Relaxed structures from a DFT study of these cases:
- the reaction Zr(Me2amd)* + H(Me2amd)(g) → Zr(Me2amd)2* + H* (on O) (Me2amd = N,N'-dimethylacetamidinate) at a top Zr atom (originally bonded to 6 O) on bare monoclinic ZrO2(-111)
- a top Zr atom (originally bonded to 6 O) carrying 1 Me2amd (the surface has 1 H on its O atoms; Me2amd = N,N'-dimethylacetamidinate) on bare monoclinic ZrO2(-111)
- a top Zr atom (originally bonded to 6 O) carrying 2 Me2amd (the surface has 2 H on its O atoms; Me2amd = N,N'-dimethylacetamidinate) on bare monoclinic ZrO2(-111)

They can include metastable forms and reference structures, such as a clean host or a free molecule. Learned potentials proposed many of the starting structures, and made any amorphous part.

A slab (C8H20N4O72Zr36), relaxed in r2SCAN+rVV10 with the first 36 atoms held:
140
Lattice="11.9703 0 0 -4.9808 11.1149 0 0 0 27.5" pbc="T T F"
O 8.003 3.232 6
O 2.352 6.937 6
O -3.298 10.642 6
O 10.682 0.442 6.446
O 5.031 4.147 6.446
O -0.619 7.852 6.446
O 4.436 0.532 6.537
O -1.214 4.237 6.537
O 5.106 7.942 6.537
O 8.232 0.659 6.926
Zr 9.528 2.347 6.899
O 2.582 4.364 6.926
Zr 3.877 6.052 6.899
O -3.069 8.069 6.926
Zr -1.773 9.757 6.899
O 1.8 2.027 7.142
O 8.12 5.732 7.142
O 2.47 9.437 7.142
Zr 3.832 2.599 7.155
Zr -1.819 6.304 7.155
Zr 4.501 10.009 7.155
Zr 6.307 0.128 7.431
Zr 0.589 0.353 7.428
Zr 0.657 3.833 7.431
Zr 6.909 4.058 7.428
Zr 6.976 7.538 7.431
Zr 1.258 7.763 7.428
O 5.876 2.143 7.948
O 0.226 5.848 7.948
O 6.546 9.553 7.948
O -0.562 2.257 8.149
O 5.758 5.962 8.149
O 0.108 9.667 8.149
O 8.593 3.098 8.498
O 2.943 6.803 8.498
O -2.708 10.508 8.498
O 3.762 2.958 9.14
O -1.879 6.655 9.133
O 4.44 10.342 9.142
O 6.69 0.207 9.51
O 1.039 3.908 9.509
O 7.365 7.621 9.511
O 0.249 0.304 9.722
O 0.916 7.722 9.732
O 6.566 4.002 9.753
Zr 5.533 2.069 10.044
Zr 6.213 9.462 10.042
Zr -0.11 5.777 10.069
O 4.24 0.483 10.195
O 4.929 7.872 10.229
Zr -0.281 2.278 10.263
O -1.384 4.16 10.267
Zr 6.054 5.986 10.289
Zr 0.389 9.699 10.285
Zr 8.62 3.592 10.548
Zr 2.963 7.296 10.527
Zr -2.691 11.041 10.513
O 9.718 1.706 10.564
O 4.102 5.418 10.604
O -1.568 9.166 10.611
Zr 8.448 0.119 10.76
Zr 2.781 3.847 10.77
Zr -2.836 7.544 10.753
O 1.725 1.92 11.12
O 8.142 5.59 11.077
O 2.447 9.293 11.095
O 7.267 1.948 11.312
O 1.657 5.688 11.285
O -4.002 9.409 11.296
O -1.082 6.713 11.626
O 4.535 2.932 11.664
O 5.261 10.35 11.664
O -0.364 2.554 12.349
O 6.127 6.467 12.304
O 0.425 10.251 12.305
H -1.175 2.961 12.696
O 8.851 3.578 12.685
O 3.279 7.323 12.666
O -2.429 11.099 12.657
O 8.159 0.054 12.864
O 2.433 3.773 12.887
O -3.168 7.481 12.862
Zr 1.391 1.872 13.44
Zr 7.653 2.078 13.382
Zr 7.849 5.506 13.371
Zr 2.115 9.259 13.366
Zr -3.599 9.504 13.367
Zr 2.05 5.797 13.451
Zr 4.504 3.307 13.631
O 0.06 5.271 13.644
Zr -1.136 7.069 13.646
O 0.909 7.617 13.568
O 6.529 3.875 13.654
Zr 5.213 10.589 13.653
O 6.452 8.899 13.837
O 0.239 0.161 13.872
O 5.745 1.549 13.893
Zr 5.183 7.18 13.884
Zr -0.524 10.979 13.892
O 4.012 5.335 14.209
O -1.749 9.147 14.269
O 3.288 1.762 14.392
O 3.993 9.098 14.379
O -2.311 5.574 14.456
O 9.387 1.321 14.572
O 6.716 6.333 14.811
O 0.994 10.07 14.815
O 0.45 2.836 14.927
H 9.911 1.907 15.14
Zr -0.553 4.471 15.391
H 7.84 4.317 15.921
N 1.567 5.669 15.891
N -0.422 6.744 16.066
H 7.869 2.571 16.282
H 2.924 4.167 16.373
C 0.841 6.654 16.46
H -2.348 7.409 16.467
C 8.257 3.558 16.584
N 9.698 3.634 16.563
H 3.604 5.775 16.564
C 2.696 5.183 16.695
H -1.109 8.643 16.732
C -1.338 7.58 16.839
H 1.119 8.589 17.233
C 1.39 7.567 17.507
C 10.443 3.229 17.604
N -0.309 3.733 17.604
H 7.844 3.769 17.576
H 2.47 7.495 17.586
H 1.501 2.704 17.727
H 2.44 5.149 17.755
H -1.316 7.307 17.899
H 10.381 1.254 18.408
C 0.739 3.126 18.39
H 0.948 7.353 18.485
H 8.862 2.129 18.56
C 9.942 2.234 18.615
H 0.382 2.323 19.039
H 1.227 3.87 19.025
H 10.224 2.516 19.629

A slab (C8H20N4O72Zr36), relaxed in r2SCAN+rVV10 with the first 36 atoms held:
140
Lattice="11.9703 0 0 -4.9808 11.1149 0 0 0 27.5" pbc="T T F"
O 8.003 3.232 6
O 2.352 6.937 6
O -3.298 10.642 6
O 10.682 0.442 6.446
O 5.031 4.147 6.446
O -0.619 7.852 6.446
O 4.436 0.532 6.537
O -1.214 4.237 6.537
O 5.106 7.942 6.537
O 8.232 0.659 6.926
Zr 9.528 2.347 6.899
O 2.582 4.364 6.926
Zr 3.877 6.052 6.899
O -3.069 8.069 6.926
Zr -1.773 9.757 6.899
O 1.8 2.027 7.142
O 8.12 5.732 7.142
O 2.47 9.437 7.142
Zr 3.832 2.599 7.155
Zr -1.819 6.304 7.155
Zr 4.501 10.009 7.155
Zr 6.307 0.128 7.431
Zr 0.589 0.353 7.428
Zr 0.657 3.833 7.431
Zr 6.909 4.058 7.428
Zr 6.976 7.538 7.431
Zr 1.258 7.763 7.428
O 5.876 2.143 7.948
O 0.226 5.848 7.948
O 6.546 9.553 7.948
O -0.562 2.257 8.149
O 5.758 5.962 8.149
O 0.108 9.667 8.149
O 8.593 3.098 8.498
O 2.943 6.803 8.498
O -2.708 10.508 8.498
O 3.764 2.962 9.129
O -1.881 6.644 9.135
O 4.436 10.353 9.147
O 6.692 0.196 9.514
O 1.036 3.912 9.506
O 7.363 7.621 9.51
O 0.252 0.305 9.719
O 0.922 7.727 9.725
O 6.564 4.003 9.753
Zr 6.197 9.473 10.043
Zr 5.561 2.063 10.055
Zr -0.113 5.771 10.063
O 4.25 0.476 10.202
O 4.925 7.872 10.205
Zr -0.281 2.279 10.262
O -1.38 4.163 10.297
Zr 6.057 5.983 10.291
Zr 0.391 9.699 10.281
Zr 2.968 7.311 10.514
Zr -2.684 11.037 10.502
O 9.73 1.704 10.556
Zr 8.606 3.564 10.569
O 4.112 5.423 10.627
O -1.58 9.166 10.583
Zr 2.789 3.845 10.743
Zr -2.85 7.553 10.738
Zr 8.437 0.143 10.793
O 1.727 1.92 11.117
O 8.144 5.574 11.087
O 2.45 9.298 11.113
O 7.286 1.955 11.307
O 1.666 5.7 11.275
O -4.008 9.413 11.297
O 4.492 2.895 11.625
O -1.061 6.768 11.613
O 5.254 10.346 11.677
O 6.15 6.553 12.289
O 0.406 10.177 12.317
O -0.373 2.503 12.357
O -2.411 11.089 12.65
H -1.234 2.837 12.671
O 8.912 3.548 12.731
O 3.275 7.326 12.658
O -3.169 7.479 12.842
O 8.153 0.08 12.896
O 2.448 3.773 12.876
Zr 7.837 5.498 13.349
Zr 1.429 1.828 13.393
O 6.481 3.916 13.371
Zr 2.082 5.796 13.417
Zr 2.121 9.263 13.38
Zr -3.596 9.493 13.365
O 0.045 5.255 13.504
Zr 7.71 2.113 13.553
Zr 4.516 3.311 13.577
Zr -1.138 7.097 13.601
O 0.936 7.586 13.715
Zr 5.229 10.589 13.67
O 0.269 0.141 13.848
O 5.75 1.55 13.8
Zr 5.187 7.193 13.879
O 6.477 8.894 13.908
Zr -0.508 10.993 13.883
O 4.005 5.357 14.218
O -1.738 9.123 14.265
O 3.311 1.746 14.377
O -2.299 5.61 14.429
O 3.999 9.082 14.373
O 9.483 1.253 14.593
O 6.7 6.28 14.809
O 1.01 10.106 14.823
O 0.52 2.775 14.917
Zr -0.572 4.383 15.128
H 9.853 1.848 15.284
H 5.6 2.622 15.783
N 7.62 3.13 15.79
H 5.918 4.401 15.888
N 1.461 5.304 15.878
H 2.665 3.631 16.128
C 6.24 3.402 16.206
N -0.415 6.465 16.213
N 9.862 3.302 16.386
C 0.861 6.337 16.516
H -2.259 7.362 16.535
C 8.548 3.545 16.622
C 2.523 4.601 16.608
H 3.475 5.134 16.594
H -0.897 8.486 16.647
C -1.23 7.471 16.88
H 1.49 8.269 17.031
H -0.293 2.76 17.255
H 6.105 3.32 17.286
C 1.567 7.259 17.451
C -1.23 3.237 17.563
H 2.226 4.415 17.647
H 7.441 5.102 17.573
H 2.615 6.999 17.568
C 8.179 4.348 17.849
H -0.986 4.215 18.013
H -1.215 7.334 17.967
H 9.049 4.855 18.258
H 10.323 2.617 18.361
H 1.087 7.281 18.432
H 7.747 3.727 18.639

A slab (C8H20N4O72Zr36), relaxed in r2SCAN+rVV10 with the first 36 atoms held:
140
Lattice="11.9703 0 0 -4.9808 11.1149 0 0 0 27.5" pbc="T T F"
O 8.003 3.232 6
O 2.352 6.937 6
O -3.298 10.642 6
O 10.682 0.442 6.446
O 5.031 4.147 6.446
O -0.619 7.852 6.446
O 4.436 0.532 6.537
O -1.214 4.237 6.537
O 5.106 7.942 6.537
O 8.232 0.659 6.926
Zr 9.528 2.347 6.899
O 2.582 4.364 6.926
Zr 3.877 6.052 6.899
O -3.069 8.069 6.926
Zr -1.773 9.757 6.899
O 1.8 2.027 7.142
O 8.12 5.732 7.142
O 2.47 9.437 7.142
Zr 3.832 2.599 7.155
Zr -1.819 6.304 7.155
Zr 4.501 10.009 7.155
Zr 6.307 0.128 7.431
Zr 0.589 0.353 7.428
Zr 0.657 3.833 7.431
Zr 6.909 4.058 7.428
Zr 6.976 7.538 7.431
Zr 1.258 7.763 7.428
O 5.876 2.143 7.948
O 0.226 5.848 7.948
O 6.546 9.553 7.948
O -0.562 2.257 8.149
O 5.758 5.962 8.149
O 0.108 9.667 8.149
O 8.593 3.098 8.498
O 2.943 6.803 8.498
O -2.708 10.508 8.498
O 3.766 2.967 9.13
O -1.878 6.652 9.133
O 4.435 10.355 9.146
O 6.694 0.199 9.515
O 1.038 3.912 9.505
O 7.363 7.622 9.508
O 0.252 0.304 9.72
O 0.924 7.73 9.726
O 6.564 4.003 9.754
Zr 6.198 9.472 10.039
Zr 5.561 2.064 10.055
Zr -0.112 5.771 10.061
O 4.248 0.476 10.188
O 4.923 7.871 10.201
Zr -0.282 2.279 10.259
O -1.38 4.166 10.285
Zr 6.058 5.983 10.293
Zr 0.39 9.702 10.282
Zr 2.968 7.311 10.517
Zr -2.683 11.039 10.502
O 9.729 1.705 10.557
Zr 8.606 3.571 10.569
O 4.113 5.42 10.637
O -1.575 9.168 10.597
Zr 2.787 3.843 10.745
Zr -2.851 7.553 10.737
Zr 8.436 0.146 10.796
O 1.726 1.921 11.115
O 8.148 5.58 11.081
O 2.449 9.3 11.118
O 7.286 1.958 11.312
O 1.663 5.699 11.278
O -4.007 9.413 11.296
O 4.48 2.873 11.63
O -1.061 6.763 11.611
O 5.251 10.341 11.671
O -0.368 2.519 12.346
O 6.162 6.571 12.282
O 0.418 10.218 12.316
O -2.41 11.095 12.648
H -1.222 2.866 12.665
O 8.933 3.562 12.722
O 3.274 7.326 12.66
O -3.163 7.481 12.845
O 8.158 0.092 12.905
O 2.444 3.775 12.879
O 6.485 3.924 13.302
Zr 1.421 1.838 13.394
Zr 7.845 5.501 13.359
Zr 2.08 5.795 13.422
Zr 2.123 9.274 13.381
Zr -3.588 9.498 13.363
Zr 7.718 2.141 13.548
O 0.046 5.269 13.53
Zr 4.52 3.312 13.578
Zr -1.131 7.104 13.594
O 0.937 7.599 13.713
Zr 5.236 10.58 13.656
O 0.269 0.143 13.843
O 5.761 1.584 13.867
Zr 5.19 7.193 13.871
O 6.484 8.892 13.908
Zr -0.505 11.009 13.888
O 4.013 5.353 14.209
O -1.728 9.137 14.26
O 3.302 1.751 14.375
O 4 9.084 14.372
O -2.288 5.63 14.452
O 9.523 1.266 14.564
O 6.693 6.27 14.799
O 1.011 10.113 14.826
O 0.466 2.777 14.904
H 10.024 1.827 15.177
Zr -0.595 4.406 15.161
H 5.892 4.187 15.529
N 7.693 3.173 15.757
N 1.478 5.295 15.876
H 2.676 3.616 16.131
H 5.703 2.536 16.242
C 6.32 3.442 16.207
N -0.382 6.46 16.266
N 9.902 3.293 16.483
C 0.906 6.351 16.508
C 2.546 4.594 16.599
H 3.502 5.12 16.566
H -2.207 7.39 16.595
H -0.832 8.506 16.598
C 8.594 3.121 16.728
C -1.167 7.509 16.899
H 1.573 8.304 16.881
H 6.283 3.93 17.181
H -0.118 3.416 17.278
H 2.71 7.054 17.44
C 1.66 7.319 17.356
C -1.132 3.104 17.585
H 2.264 4.424 17.646
H 10.967 2.052 17.866
H -1.115 7.433 17.991
H 7.19 2.385 18.201
C 8.179 2.829 18.155
H 1.225 7.404 18.354
H -1.382 3.687 18.475
H 8.882 2.13 18.606
H 8.184 3.734 18.77

A slab (C8H20N4O72Zr36), relaxed in r2SCAN+rVV10 with the first 36 atoms held:
140
Lattice="11.9703 0 0 -4.9808 11.1149 0 0 0 27.5" pbc="T T F"
O 8.003 3.232 6
O 2.352 6.937 6
O -3.298 10.642 6
O 10.682 0.442 6.446
O 5.031 4.147 6.446
O -0.619 7.852 6.446
O 4.436 0.532 6.537
O -1.214 4.237 6.537
O 5.106 7.942 6.537
O 8.232 0.659 6.926
Zr 9.528 2.347 6.899
O 2.582 4.364 6.926
Zr 3.877 6.052 6.899
O -3.069 8.069 6.926
Zr -1.773 9.757 6.899
O 1.8 2.027 7.142
O 8.12 5.732 7.142
O 2.47 9.437 7.142
Zr 3.832 2.599 7.155
Zr -1.819 6.304 7.155
Zr 4.501 10.009 7.155
Zr 6.307 0.128 7.431
Zr 0.589 0.353 7.428
Zr 0.657 3.833 7.431
Zr 6.909 4.058 7.428
Zr 6.976 7.538 7.431
Zr 1.258 7.763 7.428
O 5.876 2.143 7.948
O 0.226 5.848 7.948
O 6.546 9.553 7.948
O -0.562 2.257 8.149
O 5.758 5.962 8.149
O 0.108 9.667 8.149
O 8.593 3.098 8.498
O 2.943 6.803 8.498
O -2.708 10.508 8.498
O 3.772 2.982 9.128
O -1.867 6.678 9.138
O 4.451 10.379 9.137
O 6.691 0.215 9.504
O 1.041 3.918 9.504
O 7.374 7.624 9.515
O 0.257 0.31 9.727
O 0.913 7.724 9.731
O 6.561 4.012 9.751
Zr 6.206 9.48 10.043
O 4.229 0.481 10.142
Zr 5.557 2.066 10.057
Zr -0.118 5.77 10.05
O -1.398 4.167 10.215
O 4.925 7.879 10.168
Zr -0.278 2.29 10.261
Zr 6.051 5.992 10.297
Zr 0.393 9.707 10.28
Zr 2.972 7.336 10.503
Zr -2.68 11.046 10.517
O 9.751 1.723 10.604
Zr 8.605 3.582 10.563
Zr 2.793 3.838 10.738
O 4.107 5.432 10.65
O -1.553 9.143 10.658
Zr 8.439 0.163 10.767
Zr -2.849 7.538 10.753
O 1.727 1.927 11.125
O 8.14 5.587 11.083
O 2.464 9.323 11.059
O 7.286 1.976 11.296
O 1.653 5.696 11.276
O -4.001 9.41 11.304
O 4.485 2.886 11.641
O -1.1 6.605 11.668
O 5.249 10.337 11.666
O 0.467 10.386 12.25
O -0.307 2.741 12.329
O 6.17 6.592 12.289
O 3.353 7.368 12.627
H -1.176 3.026 12.67
O 8.898 3.589 12.72
O -2.387 11.091 12.654
O 8.152 0.104 12.853
O 2.453 3.832 12.871
O -3.15 7.488 12.865
O 0.902 7.725 13.224
Zr 7.873 5.516 13.349
Zr 2.123 5.859 13.331
Zr 2.143 9.337 13.318
Zr 1.395 1.911 13.438
O 6.475 3.957 13.365
Zr -3.581 9.509 13.363
Zr 7.702 2.136 13.532
Zr 4.513 3.353 13.594
Zr -1.077 7.159 13.609
Zr 5.226 10.62 13.655
O 0.261 0.198 13.778
O 5.748 1.601 13.846
Zr -0.497 11.044 13.845
Zr 5.218 7.231 13.89
O 6.503 8.934 13.946
O -1.7 9.114 14.248
O 3.959 5.423 14.266
O 3.296 1.797 14.364
O -2.189 5.578 14.423
O 0.386 5.691 14.386
O 4.008 9.113 14.352
O 9.463 1.27 14.527
O 6.739 6.297 14.8
O 0.997 10.083 14.763
O 0.465 2.867 14.91
H 9.758 1.878 15.283
Zr -0.714 4.368 15.471
H 5.519 2.691 15.802
N 7.565 3.08 15.819
H 5.948 4.451 15.866
C 6.2 3.443 16.214
N 9.791 2.946 16.454
C 8.491 3.249 16.731
H -2.854 6.992 16.749
H 2.349 3.501 16.775
H 2.744 5.221 16.779
H -1.419 8.019 16.869
N 0.709 4.697 17.138
N -1.122 5.919 17.117
H -0.479 1.96 17.152
H 6.041 3.4 17.29
C 2.127 4.452 17.263
C -1.908 7.123 17.277
H 1.207 7.692 17.351
C 0.147 5.854 17.492
C 10.547 2.325 17.56
H 10 1.469 17.969
H 7.54 4.689 17.998
C 8.183 3.815 18.098
C 0.887 6.988 18.127
H 2.439 4.377 18.311
H -2.137 7.322 18.331
H -1.182 3.012 18.376
H 9.102 4.124 18.587
H 7.67 3.092 18.737
H 1.773 6.643 18.656
H 0.244 7.539 18.812

A slab (C8H20N4O72Zr36), relaxed in r2SCAN+rVV10 with the first 36 atoms held:
140
Lattice="11.9703 0 0 -4.9808 11.1149 0 0 0 27.5" pbc="T T F"
O 8.003 3.232 6
O 2.352 6.937 6
O -3.298 10.642 6
O 10.682 0.442 6.446
O 5.031 4.147 6.446
O -0.619 7.852 6.446
O 4.436 0.532 6.537
O -1.214 4.237 6.537
O 5.106 7.942 6.537
O 8.232 0.659 6.926
Zr 9.528 2.347 6.899
O 2.582 4.364 6.926
Zr 3.877 6.052 6.899
O -3.069 8.069 6.926
Zr -1.773 9.757 6.899
O 1.8 2.027 7.142
O 8.12 5.732 7.142
O 2.47 9.437 7.142
Zr 3.832 2.599 7.155
Zr -1.819 6.304 7.155
Zr 4.501 10.009 7.155
Zr 6.307 0.128 7.431
Zr 0.589 0.353 7.428
Zr 0.657 3.833 7.431
Zr 6.909 4.058 7.428
Zr 6.976 7.538 7.431
Zr 1.258 7.763 7.428
O 5.876 2.143 7.948
O 0.226 5.848 7.948
O 6.546 9.553 7.948
O -0.562 2.257 8.149
O 5.758 5.962 8.149
O 0.108 9.667 8.149
O 8.593 3.098 8.498
O 2.943 6.803 8.498
O -2.708 10.508 8.498
O 3.769 2.969 9.139
O -1.881 6.642 9.14
O 4.446 10.373 9.136
O 6.702 0.214 9.504
O 1.041 3.917 9.537
O 7.368 7.619 9.514
O 0.248 0.318 9.746
O 6.563 4.018 9.736
O 0.91 7.716 9.736
Zr 5.539 2.07 10.029
Zr -0.106 5.787 10.098
Zr 6.207 9.487 10.065
O 4.254 0.475 10.178
O -1.392 4.16 10.247
O 4.914 7.885 10.188
Zr -0.281 2.307 10.349
Zr 6.028 6.032 10.296
Zr 0.406 9.71 10.278
Zr 8.616 3.587 10.482
Zr 2.951 7.304 10.502
Zr -2.677 11.001 10.481
O 9.737 1.728 10.609
O 4.093 5.432 10.581
O -1.544 9.141 10.591
Zr 8.474 0.111 10.768
Zr 2.795 3.874 10.776
Zr -2.806 7.537 10.764
O 1.801 1.891 11.065
O 8.072 5.593 11.079
O 2.447 9.303 11.066
O 7.29 1.979 11.284
O 1.67 5.697 11.322
O -3.98 9.382 11.271
O 4.567 2.939 11.651
O -1.116 6.627 11.671
O 5.229 10.34 11.672
O 0.446 10.255 12.297
O -0.235 2.723 12.443
O 6.051 6.545 12.357
O 8.88 3.645 12.612
O 3.297 7.371 12.612
O -2.345 11.058 12.615
O 8.131 0.069 12.873
O 2.435 3.72 12.9
O -3.212 7.48 12.869
Zr 1.534 1.733 13.205
Zr 7.738 5.516 13.198
O 0.243 0.167 13.343
Zr 2.112 9.244 13.325
Zr -3.658 9.448 13.346
Zr 7.67 2.06 13.355
Zr 2.077 5.806 13.506
O 0.852 7.576 13.483
Zr 4.529 3.254 13.614
Zr 5.217 10.799 13.734
O 6.588 3.882 13.75
O 0.144 5.118 13.847
Zr -1.134 7.029 13.795
O 5.783 1.512 13.923
Zr 4.93 7.311 13.948
Zr -0.514 10.933 13.901
Zr -1.336 3.654 13.965
O 4.145 5.224 14.013
O 6.44 8.915 13.967
O -2.418 5.448 14.104
O 9.516 1.764 14.261
O -1.775 9.127 14.286
O 3.984 9.234 14.323
O 3.308 1.683 14.36
O 1.012 10.007 14.801
O 6.621 6.357 14.955
O 2.958 6.887 15.221
N 0.454 2.167 15.319
H 6.344 5.563 15.426
H 1.203 4.113 15.508
H 2.496 7.625 15.635
N 11.218 0.174 15.795
C 1.271 3.169 16.042
N -0.9 6.556 16.009
H 0.081 8.407 16.004
C 0.164 1.066 16.099
H 2.322 2.881 16.118
N -1.496 4.28 16.187
H 9.857 2.318 16.517
H 4.967 9.805 16.51
C -1.244 5.479 16.725
C -0.36 7.714 16.722
H 6.66 9.455 16.814
C 5.917 10.261 16.786
H 0.884 3.367 17.044
C 10.01 3.232 17.087
H 1.989 1.241 17.233
H -1.128 8.279 17.267
C 0.978 0.863 17.361
H 0.43 7.434 17.427
H 9.055 3.485 17.564
H -3.945 10.923 17.615
H 5.808 10.673 17.793
H -1.249 3.009 17.895
H 0.54 1.384 18.217
C -1.346 5.599 18.23
H -2.308 5.216 18.571
H -1.246 6.621 18.576
H -0.578 4.995 18.72

A slab (C8H20N4O72Zr36), relaxed in r2SCAN+rVV10 with the first 36 atoms held:
140
Lattice="11.9703 0 0 -4.9808 11.1149 0 0 0 27.5" pbc="T T F"
O 8.003 3.232 6
O 2.352 6.937 6
O -3.298 10.642 6
O 10.682 0.442 6.446
O 5.031 4.147 6.446
O -0.619 7.852 6.446
O 4.436 0.532 6.537
O -1.214 4.237 6.537
O 5.106 7.942 6.537
O 8.232 0.659 6.926
Zr 9.528 2.347 6.899
O 2.582 4.364 6.926
Zr 3.877 6.052 6.899
O -3.069 8.069 6.926
Zr -1.773 9.757 6.899
O 1.8 2.027 7.142
O 8.12 5.732 7.142
O 2.47 9.437 7.142
Zr 3.832 2.599 7.155
Zr -1.819 6.304 7.155
Zr 4.501 10.009 7.155
Zr 6.307 0.128 7.431
Zr 0.589 0.353 7.428
Zr 0.657 3.833 7.431
Zr 6.909 4.058 7.428
Zr 6.976 7.538 7.431
Zr 1.258 7.763 7.428
O 5.876 2.143 7.948
O 0.226 5.848 7.948
O 6.546 9.553 7.948
O -0.562 2.257 8.149
O 5.758 5.962 8.149
O 0.108 9.667 8.149
O 8.593 3.098 8.498
O 2.943 6.803 8.498
O -2.708 10.508 8.498
O 3.773 2.951 9.129
O -1.873 6.629 9.133
O 4.429 10.371 9.141
O 6.704 0.202 9.514
O 1.039 3.918 9.519
O 7.353 7.618 9.515
O 0.241 0.318 9.735
O 6.557 4.015 9.739
O 0.922 7.71 9.734
Zr -0.103 5.766 10.047
Zr 5.57 2.061 10.051
Zr 6.183 9.509 10.058
O 4.266 0.467 10.206
O 4.922 7.875 10.236
Zr -0.284 2.305 10.347
O -1.39 4.17 10.27
Zr 6.039 6.015 10.338
Zr 0.409 9.698 10.276
Zr 8.597 3.566 10.5
Zr 2.974 7.311 10.521
Zr -2.673 10.996 10.475
O 9.747 1.734 10.605
O 4.081 5.435 10.603
O -1.558 9.123 10.555
Zr 2.811 3.84 10.729
Zr -2.85 7.55 10.712
Zr 8.452 0.142 10.815
O 1.799 1.868 11.051
O 8.113 5.578 11.05
O 2.459 9.293 11.089
O 7.306 1.995 11.29
O 1.653 5.688 11.306
O -3.993 9.394 11.256
O 4.552 2.948 11.628
O -1.059 6.672 11.648
O 5.216 10.36 11.662
O 0.393 10.13 12.301
O -0.185 2.779 12.421
O 6.077 6.441 12.387
O -2.346 11.037 12.618
O 8.881 3.691 12.698
O 3.263 7.351 12.714
O 2.432 3.694 12.826
O -3.206 7.467 12.78
O 8.056 0.069 12.905
Zr 1.521 1.72 13.212
Zr 7.773 5.499 13.228
Zr -3.65 9.428 13.331
O 0.266 0.152 13.383
Zr 2.04 5.719 13.373
Zr 2.111 9.236 13.352
Zr 7.683 2.066 13.553
Zr 4.506 3.283 13.597
O 6.521 3.883 13.634
Zr -1.118 7.059 13.607
O 0.904 7.522 13.669
Zr 5.223 10.791 13.712
O 5.709 1.489 13.778
O 9.734 1.68 13.916
Zr -0.522 10.939 13.874
Zr -1.352 3.607 13.953
O 0.151 5.13 14
O 6.456 8.925 13.951
Zr 5.009 7.354 14.067
O 3.913 5.245 14.169
O -2.326 5.555 14.216
O -1.777 9.04 14.255
O 3.958 9.233 14.323
O 3.28 1.71 14.352
O 0.969 10.016 14.8
O 6.825 6.37 14.881
N 0.405 2.217 15.323
H 1.678 3.879 15.284
N 11.023 0.321 15.817
N 7.764 2.142 15.837
H 6.664 6.1 15.788
H 6.538 0.458 15.996
C 1.342 3.138 16
N 9.595 3.565 16.006
O 4.56 7.183 16.033
C -0.127 1.272 16.188
H -0.813 4.93 16.269
H 2.237 2.63 16.364
H 4.154 7.974 16.396
H 4.493 10.175 16.4
C 8.544 2.954 16.548
C 6.792 1.341 16.577
H 5.861 1.891 16.78
H 0.884 3.688 16.825
C -1.689 4.57 16.81
C 5.368 10.647 16.849
H -2.314 5.451 17.002
H 6 9.841 17.241
H 7.19 0.991 17.534
C 0.266 1.365 17.647
H 9.991 0.143 17.681
H 1.337 1.524 17.753
H -1.334 4.179 17.77
C 8.213 3.214 18.002
H -0.228 2.212 18.131
H 0.007 0.465 18.191
H 7.157 3.062 18.203
H 8.471 4.23 18.289
H 8.775 2.539 18.655
